Relaxed surfaces of KNaGdTaO5 (P4/nmm)

Miller indices refer to the conventional cell with roughly a = 5.7 Å, c = 8.2 Å. A slab's termination, or an adsorbate's site, needn't be the most stable one. Unless it was free, the lattice is the bulk crystal's, which may come from another functional.

A (111) slab with OH added as an adsorbate (6 Gd, 1 H, 6 K, 6 Na, 31 O and 6 Ta atoms, net moment 41 μB), relaxed in r2SCAN with the first 28 atoms held:
56
Lattice="8.0123 0 0 4.0061 9.1394 0 0 0 26.3623" pbc="T T F"
K 6.378 8.043 6.63
O 9.641 3.742 6.855
O 6.333 3.649 6.958
Na 3.947 4.669 7.253
Ta 7.988 4.386 7.482
O 3.878 0.945 7.66
O 7.858 6.214 7.76
O 7.999 0.883 7.982
Gd 5.765 1.8 8.336
O 4.122 6.847 8.334
Gd 2.096 1.966 8.459
O 3.967 3.333 9.125
Na 8.037 8.199 9.085
O 8.144 3.717 9.164
Ta 4.005 8.48 9.191
O 10.131 8.88 9.505
O 5.882 8.965 9.487
K 5.999 5.611 10.005
K 10.039 5.666 10.048
O 5.83 2.232 10.648
O 2.178 2.279 10.78
Ta 4.025 2.856 11.038
O 4.029 8.183 11.136
Na 7.979 2.928 11.173
O 7.969 7.988 11.409
Gd 2.008 0.184 11.934
Gd 6.004 0.175 11.928
O 4.062 4.49 11.855
O 7.99 5.007 12.073
O 4.043 1.485 12.43
O 7.962 1.336 12.712
Na 4.033 6.534 12.698
Ta 8.008 6.668 12.83
O 6.158 7.209 13.134
O 9.883 7.175 13.059
K 6.016 3.928 13.8
K 2.03 3.833 13.871
O 1.83 0.559 14.331
O 6.134 0.492 14.362
Ta 7.983 1.071 14.658
Na 3.963 1.192 14.717
O 8.041 6.369 14.783
O 4.041 6.142 14.916
Gd 10.14 7.443 15.371
Gd 5.927 7.523 15.424
O 7.874 2.728 15.458
O 4.13 3.345 15.567
O 3.982 8.762 15.988
O 8.057 8.326 16.181
Ta 4.062 4.928 16.514
Na 8.056 4.965 16.639
O 10.335 5.636 16.833
O 5.774 5.728 16.838
K 5.712 1.898 17.265
O 4.255 3.871 18.257
H 4.394 4.373 19.063

A (111) slab with OH added as an adsorbate (6 Gd, 1 H, 6 K, 6 Na, 31 O and 6 Ta atoms, net moment 41 μB), relaxed in r2SCAN with the first 28 atoms held:
56
Lattice="8.0123 0 0 4.0061 9.1394 0 0 0 26.3623" pbc="T T F"
K 6.378 8.043 6.63
O 9.641 3.742 6.855
O 6.333 3.649 6.958
Na 3.947 4.669 7.253
Ta 7.988 4.386 7.482
O 3.878 0.945 7.66
O 7.858 6.214 7.76
O 7.999 0.883 7.982
Gd 5.765 1.8 8.336
O 4.122 6.847 8.334
Gd 2.096 1.966 8.459
O 3.967 3.333 9.125
Na 8.037 8.199 9.085
O 8.144 3.717 9.164
Ta 4.005 8.48 9.191
O 10.131 8.88 9.505
O 5.882 8.965 9.487
K 5.999 5.611 10.005
K 10.039 5.666 10.048
O 5.83 2.232 10.648
O 2.178 2.279 10.78
Ta 4.025 2.856 11.038
O 4.029 8.183 11.136
Na 7.979 2.928 11.173
O 7.969 7.988 11.409
Gd 2.008 0.184 11.934
Gd 6.004 0.175 11.928
O 4.062 4.49 11.855
O 7.933 5.009 12.077
O 4.049 1.514 12.451
O 8.005 1.304 12.706
Na 4.03 6.567 12.702
Ta 7.978 6.669 12.851
O 9.841 7.228 13.069
O 6.164 7.271 13.212
K 1.96 3.782 13.766
K 6.008 3.962 13.879
O 6.132 0.526 14.333
O 1.913 0.674 14.378
Ta 8.014 1.046 14.636
O 3.667 5.719 14.689
Na 4.057 1.417 14.77
O 8.054 6.3 14.79
O 7.947 2.72 15.396
Gd 10.018 7.541 15.373
Gd 6.224 7.774 15.599
O 4.044 8.562 15.75
O 3.889 3.264 16.215
O 8.249 8.751 16.196
Ta 3.945 5.102 16.384
Na 7.958 4.781 16.53
O 5.683 5.733 16.756
O 10.425 5.891 17.112
O 6.582 8.382 17.826
K 3.888 1.388 18.02
H 6.63 7.518 18.251

A (111) slab (6 Gd, 6 K, 6 Na, 30 O and 6 Ta atoms, net moment 42 μB), relaxed in r2SCAN with the first 28 atoms held:
54
Lattice="8.0123 0 0 4.0061 9.1394 0 0 0 26.3623" pbc="T T F"
K 6.378 8.043 6.63
O 9.641 3.742 6.855
O 6.333 3.649 6.958
Na 3.947 4.669 7.253
Ta 7.988 4.386 7.482
O 3.878 0.945 7.66
O 7.858 6.214 7.76
O 7.999 0.883 7.982
Gd 5.765 1.8 8.336
O 4.122 6.847 8.334
Gd 2.096 1.966 8.459
O 3.967 3.333 9.125
Na 8.037 8.199 9.085
O 8.144 3.717 9.164
Ta 4.005 8.48 9.191
O 10.131 8.88 9.505
O 5.882 8.965 9.487
K 5.999 5.611 10.005
K 10.039 5.666 10.048
O 5.83 2.232 10.648
O 2.178 2.279 10.78
Ta 4.025 2.856 11.038
O 4.029 8.183 11.136
Na 7.979 2.928 11.173
O 7.969 7.988 11.409
Gd 2.008 0.184 11.934
Gd 6.004 0.175 11.928
O 4.062 4.49 11.855
O 7.958 5.008 12.007
O 4.05 1.51 12.453
O 7.988 1.316 12.726
Na 4.039 6.57 12.689
Ta 7.994 6.642 12.824
O 9.84 7.22 13.083
O 6.188 7.265 13.215
K 1.979 3.829 13.813
K 6.018 3.888 13.857
O 6.136 0.532 14.376
O 1.887 0.617 14.355
Ta 8.012 1.018 14.67
O 3.867 5.776 14.695
O 8.052 6.165 14.737
Na 3.981 1.298 14.777
Gd 9.921 7.531 15.403
O 7.895 2.649 15.529
Gd 6.255 7.698 15.527
O 4.02 8.614 15.878
O 4.158 3.281 16.102
O 8.14 8.553 16.202
Ta 4.028 5.109 16.378
Na 8.073 4.825 16.606
O 5.684 5.846 16.899
O 10.389 5.755 17.008
K 5.641 1.453 17.232
